Relaxed structures: amorphous Si40Y28Al22B10 oxide

A learned potential made each cell by melting and quenching, and DFT then relaxed it at 0 K.

A cell of the glass, with its volume free (Al8B4O63Si15Y10), relaxed in r2SCAN+rVV10:
100
Lattice="10.982 0 0 0 10.982 0 0 0 10.982" pbc="T T T"
O 5.948 4.909 0.188
O 2.063 3.14 0.321
O 10.457 7.256 0.34
O 10.102 1.328 0.705
Si 0.948 4.276 0.658
O 1.715 5.717 0.84
O 7.18 9.263 0.971
O 3.124 10.668 0.966
O 4.596 2.66 1.124
Y 5.516 0.355 1.446
O 2.837 7.979 1.509
B 10.138 7.568 1.597
Al 5.825 5.626 1.817
O 8.695 3.638 1.957
O 8.833 7.416 2.025
Si 9.461 0.824 2.097
O 7.827 1.022 2.05
O 4.114 5.285 2.102
Si 3.04 9.501 2.071
O 0.434 3.949 2.17
Al 2.715 6.319 2.156
Si 7.539 8.3 2.284
O 10.045 10.329 2.402
O 6.329 7.219 2.481
O 0.074 7.991 2.538
Al 7.338 2.778 2.692
Al 4.513 3.535 2.7
Si 10.026 3.493 2.822
O 6.224 4.173 2.77
O 4.508 9.683 2.778
O 1.793 9.84 3.066
O 5.522 1.791 3.159
O 10.09 1.851 3.238
Si 0.188 9.464 3.241
O 7.621 9.294 3.575
O 2.173 6.23 3.836
O 3.388 3.374 3.994
O 9.921 4.171 4.266
O 7.57 2.26 4.404
Y 5.229 8.459 4.443
O 4.41 6.574 4.626
Si 6.135 1.562 4.678
O 10.978 9.673 4.791
O 2.825 0.928 4.937
B 3.152 6.169 4.867
O 6.273 10.942 4.906
Si 7.627 10.022 5.124
Si 3.489 2.335 5.231
Y 0.554 5.325 5.257
Y 9.503 2.384 5.637
O 5.091 2.229 5.686
Y 1.743 10.339 5.846
O 8.726 10.938 5.84
O 6.979 8.741 5.894
O 3.725 9.157 5.948
O 10.786 7.054 6.045
O 2.688 5.728 6.079
O 2.832 2.995 6.557
O 0.072 3.685 6.578
O 7.971 3.389 6.655
O 0.447 1.084 6.968
B 4.442 9.291 7.107
Al 1.251 2.661 7.301
Si 10.709 7.842 7.417
O 0.673 9.192 7.503
Si 7.502 4.524 7.638
O 6.001 5.168 7.612
O 4.715 10.502 7.641
O 8.495 5.818 7.722
Y 7.244 7.59 7.734
O 9.232 8.528 7.672
Y 3.77 4.853 7.787
O 4.922 8.122 7.751
Y 9.949 10.611 7.877
O 6.846 1.374 8.389
O 1.893 3.518 8.736
O 0.065 6.888 8.716
Al 5.924 10.956 8.803
O 7.863 3.853 9.15
O 3.209 6.404 9.249
O 7.035 9.61 9.208
Al 4.149 7.861 9.327
O 9.101 1.493 9.54
Si 7.66 2.261 9.452
O 2.605 1.151 9.555
O 4.273 3.335 9.677
O 2.9 9.079 9.653
Y 9.39 5.809 9.815
Si 2.693 2.71 9.882
O 7.763 7.321 10.033
O 10.556 10.684 9.968
Al 3.299 10.694 10.208
O 5.046 0.08 10.307
Y 1.475 7.417 10.297
B 9.977 0.795 10.437
Si 6.843 8.562 10.471
O 10.75 4.398 10.596
O 5.329 8.046 10.575
O 6.681 2.352 10.785
Si 5.396 3.421 10.91

A cell of the glass, with its volume free (Al8B3O63Si15Y11), relaxed in r2SCAN+rVV10:
100
Lattice="10.7973 0 0 0 10.7973 0 0 0 10.7973" pbc="T T T"
O 7.652 4.52 0.063
Si 2.442 10.459 0.238
Y 8.008 2.054 0.436
B 4.086 5.871 0.436
Al 9.58 9.761 0.365
O 4.124 7.259 0.621
O 7.946 9.163 0.67
O 2.925 5.318 0.889
Si 6.487 5.371 0.88
Al 2.354 7.297 0.944
O 6.966 6.9 1.043
Y 5.856 8.848 1.135
O 2.711 0.931 1.226
O 2.061 9.16 1.191
Y 1.935 3.318 1.409
O 10.187 8.278 1.57
O 10.685 10.605 1.664
Al 8.531 7.674 1.801
O 6.092 4.682 2.262
O 8.335 0.957 2.397
Al 0.732 9.057 2.415
O 8.948 6.067 2.498
O 5.497 10.664 2.487
O 1.69 7.258 2.614
Si 9.916 0.629 2.846
O 0.801 4.703 2.806
O 10.757 1.982 3.036
Y 3.524 0.488 3.217
O 7.844 8.601 3.16
O 3.121 2.625 3.264
Al 6.849 0.535 3.401
B 8.262 5.514 3.481
Si 1.616 5.924 3.545
O 4.912 7.539 3.483
O 8.404 4.073 3.614
O 3.095 5.155 3.728
O 1.595 9.911 3.777
O 6.427 2.164 3.88
O 9.78 10.293 4.031
Y 5.401 5.434 4.138
O 7.493 6.179 4.406
Si 8.435 9.36 4.442
Y 10.536 3.621 4.461
Si 2.998 3.655 4.532
Si 7.511 3.084 4.625
B 4.257 7.908 4.579
O 3.719 9.154 4.78
O 7.331 10.476 4.836
O 1.134 6.306 5.015
O 8.741 2.214 5.278
Si 2.246 9.74 5.28
O 1.66 3.483 5.355
O 4.333 3.755 5.41
O 2.769 0.471 5.643
O 8.978 8.411 5.64
O 6.839 4.084 5.672
O 4.06 6.951 5.652
O 9.737 5.057 6.118
O 1.443 8.891 6.374
Y 8.032 6.51 6.534
O 6.072 8.462 6.749
Al 8.831 1.713 6.963
Y 1.903 6.603 7.003
Al 4.961 7.2 7.165
Al 3.34 0.947 7.285
Y 5.418 3.856 7.314
O 6.06 5.91 7.424
Y 10.151 9.135 7.406
O 10.085 2.835 7.519
Si 10.146 4.43 7.526
O 9.8 0.403 7.553
O 4.928 1.665 7.741
O 2.187 2.153 7.833
O 7.377 2.322 7.813
O 3.696 10.191 7.94
O 0.915 4.657 7.978
O 6.979 10.639 7.953
O 3.401 4.606 8.075
O 0.038 7.082 8.104
Si 6.842 9.037 8.056
O 8.193 8.204 8.17
O 3.685 7.668 8.322
Si 6.345 1.231 8.485
Si 2.183 3.649 8.507
O 8.945 4.963 8.52
Si 4.142 9.112 9.001
Y 0.115 1.531 9.256
O 5.763 8.827 9.309
Si 10.778 7.316 9.747
O 1.496 0.005 9.818
O 10.278 8.864 9.775
O 1.764 3.241 10.028
O 6.316 1.43 10.071
Si 9.12 4.798 10.16
O 1.465 7.103 10.277
O 9.314 0.626 10.437
O 9.802 3.362 10.475
O 9.79 6.223 10.517
O 3.86 9.765 10.484
O 5.173 5.223 10.699

A cell of the glass, with its volume free (Al8B4O61Si14Y10), relaxed in r2SCAN+rVV10:
97
Lattice="10.889 0 0 0 10.889 0 0 0 10.889" pbc="T T T"
O 2.612 2.84 0.008
O 9.724 2.894 0.102
O 10.245 0.21 0.243
Al 3.377 1.293 0.152
O 0.465 8.707 0.168
Y 2.647 9.316 0.274
Y 8.503 6.647 0.362
O 8.566 8.977 0.509
O 7.764 1.178 0.562
Y 6.942 3.301 0.646
Si 10.088 9.545 0.825
Y 0.733 3.898 0.978
O 4.904 1.464 1.091
O 4.385 4.96 1.102
O 4.879 9.426 1.25
O 2.308 0.475 1.374
O 8.054 4.866 1.69
Al 2.867 5.951 1.66
O 3.111 7.677 1.871
B 4.629 4.523 2.4
O 1.486 5.219 2.429
Si 4.512 8.368 2.428
O 10.232 9.528 2.425
O 5.597 7.158 2.496
O 5.452 3.401 2.602
Si 1.886 1.264 2.742
Si 4.814 1.869 2.672
O 0.851 2.466 2.678
O 8.118 7.528 2.664
O 3.284 2.091 3.206
Si 8.267 4.492 3.271
O 3.886 5.156 3.294
O 8.095 2.906 3.422
Al 9.125 8.786 3.537
Si 6.849 6.961 3.557
O 5.517 0.812 3.663
O 9.736 5.099 3.693
O 4.158 9.127 3.806
O 1.603 0.169 3.891
O 7.095 5.403 3.978
Y 2.117 4.357 4.322
O 8.151 9.959 4.426
O 9.79 7.688 4.707
Al 4.713 10.474 4.734
O 6.509 7.813 4.831
Y 7.586 1.305 4.898
Si 10.22 6.169 4.864
O 0.944 6.095 4.99
Si 1.761 10.835 5.478
Al 7.235 9.103 5.721
O 3.354 0.008 5.844
O 10.502 2.979 5.893
O 3.314 5.319 5.926
O 1.158 9.385 5.893
O 5.953 2.406 5.978
O 5.887 10.249 5.985
O 9.571 5.524 6.219
O 0.88 1.017 6.304
B 0.776 2.379 6.29
O 8.057 3.346 6.339
Y 2.405 7.259 6.32
O 1.89 3.143 6.485
B 6.666 3.343 6.581
Si 9.5 3.998 6.725
O 8.189 0.517 6.788
B 0.485 9.09 7.134
O 7.737 8.311 7.17
Al 2.572 4.549 7.288
O 10.085 9.368 7.313
O 4.121 8.203 7.446
O 6.227 4.299 7.472
O 1.562 5.822 7.845
Y 4.684 10.437 7.903
O 1.261 8.412 7.982
O 9.972 3.938 8.245
Si 8.896 8.643 8.203
Si 7.907 0.478 8.323
O 3.694 4.303 8.595
Si 5.345 4.658 8.72
O 6.365 0.597 8.886
Si 4.539 7.69 8.941
O 8.879 1.52 9.125
O 5.316 6.25 9.051
O 8.31 9.938 9.073
O 9.415 7.47 9.186
O 5.543 8.878 9.426
Y 0.836 6.861 9.557
O 3.482 0.076 9.811
Al 9.372 4.246 9.796
O 3.181 7.714 9.843
O 5.352 3.718 10.065
O 7.756 4.788 10.061
Al 3.558 4.255 10.46
Si 9.206 1.363 10.711
O 10.332 5.435 10.727
O 2.244 5.433 10.871
Y 6.623 10.138 10.865

A cell of the glass, with its volume free (Al8B4O63Si15Y10), relaxed in r2SCAN+rVV10:
100
Lattice="10.8593 0 0 0 10.8593 0 0 0 10.8593" pbc="T T T"
O 3.603 5.443 0.323
Si 9.721 0.292 0.412
O 0.175 10.161 0.505
Si 1.719 10.653 0.454
O 3.995 8.019 0.557
O 0.077 5.21 0.718
Si 4.694 6.546 0.706
Si 0.02 6.938 0.711
O 2.804 3.076 0.985
O 9.346 7.217 1.199
O 6.743 10.775 1.221
O 2.354 0.221 1.827
O 1.087 7.48 1.769
O 9.402 0.679 1.975
Y 4.081 1.533 2.012
O 0.044 3.257 1.98
B 10.854 4.615 2.02
O 7.88 4.842 2.055
B 7.318 3.716 2.239
O 5.217 6.322 2.207
O 6.7 2.614 2.299
Al 10.29 1.905 2.94
Y 7.458 0.605 3.149
O 10.821 5.431 3.115
Al 1.25 6.683 3.334
O 5.137 0.247 3.451
O 4.124 3.052 3.54
O 2.859 6.192 3.504
Si 4.419 6.415 3.613
Y 8.988 7.188 3.68
O 8.953 2.488 3.896
O 0.524 1.131 3.999
O 4.83 7.816 4.321
O 8.416 9.215 4.499
O 7.354 6.6 4.615
B 5.406 0.068 4.737
O 5.058 5.32 4.689
O 0.514 7.558 4.688
Si 4.424 3.744 4.923
O 6.642 0.306 5.233
Si 0.364 0.669 5.522
Al 9.371 3.097 5.484
O 0.03 9.933 5.646
O 5.622 2.971 5.734
Al 6.018 6.675 5.745
O 4.494 10.391 5.69
Al 4.152 8.552 5.755
O 3.189 3.941 5.906
Si 0.897 8.595 5.898
O 2.463 9.092 5.856
O 10.667 4.203 6.007
Si 8.055 9.032 6.071
O 10.066 1.593 6.214
O 8.029 3.94 6.218
O 1.797 0.94 6.27
O 6.471 8.663 6.453
O 8.931 7.667 6.611
Si 6.784 3.15 6.844
O 4.505 7.173 6.758
Al 3.09 10.733 6.799
O 7.456 1.752 7.291
O 6.789 6.13 7.29
O 8.374 10.094 7.276
Y 2.312 2.92 7.426
O 0.703 8.038 7.42
Y 6.181 0.039 7.468
Si 10.716 4.618 7.56
Si 8.294 6.564 7.669
O 3.735 1.241 7.906
O 1.216 5.417 7.928
O 9.413 5.461 8.069
O 3.879 9.73 8.119
O 6.024 3.592 8.242
Y 9.425 1.325 8.404
O 0.034 10.746 8.386
O 0.041 3.233 8.451
Al 1.443 6.981 8.626
Y 5.512 7.757 8.616
Y 9.845 9.057 8.835
O 8.077 7.359 9.084
Al 3.456 0.184 9.373
O 2.788 3.694 9.405
O 2.995 7.408 9.356
O 6.221 9.735 9.453
O 6.726 1.418 9.742
Si 6.459 3.054 9.726
O 0.282 7.32 9.998
O 1.986 0.961 10.158
O 7.769 3.842 10.188
O 8.747 10.421 10.23
B 3.1 8.267 10.417
O 2.473 9.485 10.394
O 5.926 6.507 10.525
Si 6.198 0.051 10.597
O 10.083 1.713 10.588
Y 0.916 3.006 10.619
O 4.587 0.445 10.712
O 5.185 3.348 10.72
Si 3.651 3.888 10.744
Y 7.992 5.86 10.835

A cell of the glass, with its volume free (Al8B4O63Si15Y10), relaxed in r2SCAN+rVV10:
100
Lattice="10.9983 0 0 0 10.9983 0 0 0 10.9983" pbc="T T T"
O 1.426 1.357 0.119
O 4.002 2.137 0.182
O 3.703 9.988 0.197
O 4.855 4.892 0.343
O 4.127 7.085 0.693
Y 10.293 9.248 0.703
B 7.574 3.146 0.82
O 0.68 7.592 1.027
Si 7.246 7.785 0.989
Y 5.318 0.353 1.241
O 6.377 2.521 1.157
O 8.735 3.172 1.429
O 8.82 7.848 1.406
O 6.68 9.268 1.432
Si 1.341 0.762 1.617
O 1.177 10.167 1.574
Y 2.833 8.592 1.75
B 0.556 6.546 1.88
O 6.844 6.47 1.901
Al 5.12 6.043 2.074
O 10.494 5.751 2.18
O 10.997 1.367 2.286
O 2.619 1.321 2.454
O 1.743 6.37 2.648
O 9.293 10.118 2.665
O 4.123 10.177 2.77
Y 10.179 3.512 2.892
Al 7.572 9.811 2.865
O 6.869 0.421 2.959
O 2.314 3.877 3.029
O 4.995 4.691 3.195
O 4.823 7.418 3.223
Y 8.749 6.698 3.391
Al 10.119 0.414 3.501
Si 2.543 2.38 3.681
Si 1.84 5.226 3.836
O 9.035 1.764 3.875
O 7.268 8.448 3.966
B 3.924 9.591 3.963
Si 7.431 1.434 4.126
O 8.741 4.621 4.122
O 2.68 8.964 4.101
O 6.577 2.79 4.153
O 4.003 2.444 4.394
Si 5.213 3.622 4.355
Si 5.729 8.015 4.47
O 1.266 2.031 4.606
O 0.528 4.707 4.6
O 2.74 6.073 4.902
O 4.924 9.39 4.886
O 10.961 10.739 4.866
O 0.276 7.91 5.018
Al 2.004 7.721 5.134
B 9.077 5.023 5.4
O 7.451 0.589 5.462
O 8.963 6.382 5.644
O 5.822 7.031 5.721
O 5.088 4.136 5.9
Al 10.736 9.305 5.896
Al 1.034 0.672 6.099
O 9.582 4.249 6.406
Y 0.674 3.422 6.5
Y 4.237 6.053 6.713
O 10.671 1.541 6.839
O 2.319 1.659 6.792
O 2.639 7.778 6.823
O 1.181 9.93 6.867
O 9.416 9.691 6.978
Y 8.592 1.03 7.15
Y 4.218 2.432 7.235
O 2.79 4.475 7.422
O 5.693 0.976 7.632
Y 9.732 6.109 7.723
Si 1.581 8.598 7.792
O 0.235 7.736 7.939
O 8.122 7.719 8.179
O 8.07 2.673 8.364
Si 8.719 9.222 8.384
O 7.489 10.306 8.38
O 0.469 4.778 8.46
O 7.523 5.28 8.473
O 4.874 9.701 8.769
Si 6.011 10.916 8.783
Si 2.018 4.603 8.858
Si 7.162 3.769 9.01
O 5.013 6.449 8.998
Al 6.799 6.814 8.958
O 5.517 3.455 9.051
O 3.119 0.618 9.223
O 2.31 9.047 9.17
O 2.321 3.119 9.451
Si 3.522 10.054 9.602
O 9.579 9.446 9.712
O 2.696 5.703 9.845
O 6.107 0.489 10.268
Si 2.717 1.8 10.268
Si 4.191 6.079 10.407
O 6.9 7.517 10.485
O 7.353 3.915 10.641
Al 5.355 3.255 10.872

A cell of the glass, with its volume free (Al8B3O63Si15Y11), relaxed in r2SCAN+rVV10:
100
Lattice="10.9877 0 0 0 10.9877 0 0 0 10.9877" pbc="T T T"
O 9.922 0.238 0.009
O 5.335 8.63 0.013
O 8.987 6.968 0.605
O 6.38 4.402 0.675
O 0.169 4.727 0.819
O 2.125 7.975 0.842
Si 2.467 9.545 0.809
Y 8.585 9.473 0.789
Al 9.299 1.577 1.061
Y 6.529 2.173 1.127
O 1.389 10.644 1.23
Y 0.142 7.031 1.293
O 7.808 0.414 1.379
O 0.077 2.077 1.443
Y 7.374 6.093 1.706
O 3.792 9.862 1.692
O 4.674 6.981 1.76
Al 5.254 8.713 1.885
O 10.202 8.856 2.123
Si 0.796 0.848 2.199
O 7.043 8.227 2.252
O 2.883 5.01 2.355
O 8.668 2.61 2.465
Y 1.029 3.92 2.639
Si 3.662 6.311 2.874
O 2.024 1.474 3.047
O 10.562 0.242 3.081
O 5.106 1.901 3.119
O 6.514 3.746 3.225
O 0.266 6.017 3.169
O 8.608 5.112 3.405
Y 3.814 0.203 3.5
O 2.771 7.502 3.467
O 5.544 9.715 3.466
Si 10.213 9.687 3.52
Si 8.137 3.546 3.622
B 5.484 3.008 3.768
Al 7.086 9.005 3.924
O 4.77 5.828 4.02
O 8.701 9.615 4.092
Al 10.122 5.51 4.344
O 0.419 9.141 4.407
O 10.813 3.901 4.664
Al 1.899 8.353 4.68
O 4.974 3.409 5.01
O 3.078 9.711 5.033
O 8.165 3.048 5.156
Si 4.722 5.019 5.391
O 7.093 7.932 5.42
O 9.522 6.56 5.567
O 10.044 0.501 6.038
O 3.496 0.962 6.059
O 1.703 7.345 6.061
O 3.292 5.162 6.197
Si 8.539 7.611 6.227
Y 10.486 2.54 6.325
O 4.386 7.486 6.284
O 5.937 5.347 6.432
Si 3.635 10.324 6.413
O 7.517 10.677 6.509
Si 3.015 6.779 6.721
O 5.233 10.171 6.706
B 3.166 2.111 6.8
O 9.372 8.899 6.774
O 1.943 2.654 6.852
Y 6.861 3.234 6.89
Al 6.022 7.17 6.925
Si 9.116 10.52 6.893
B 6.312 10.974 7.04
O 4.23 2.762 7.559
O 7.791 6.982 7.553
O 2.706 9.777 7.608
O 6.161 1.11 7.815
O 8.841 2.937 7.761
O 2.77 6.501 8.298
Y 2.772 4.261 8.392
O 9.305 10.873 8.468
O 5.406 7.774 8.563
Al 4.841 1.636 8.901
O 3.309 0.877 8.976
O 6.831 4.118 9.02
Si 2.37 10.6 8.972
O 0.834 0.025 9.071
Al 8.513 3.471 9.399
O 0.97 3.842 9.352
Y 9.301 7.161 9.394
O 9.528 4.877 9.624
Si 10.376 10.52 9.637
O 7.695 8.777 9.805
O 4.384 5.088 9.866
Si 6.316 8.007 9.871
O 0.465 6.456 9.991
O 10.362 8.96 10.05
Si 0.092 4.877 10.204
Si 5.961 4.883 10.187
Y 3.51 7.212 10.214
O 2.806 9.593 10.176
O 6.644 6.43 10.333
O 5.303 2.14 10.428
O 8.447 2.544 10.823
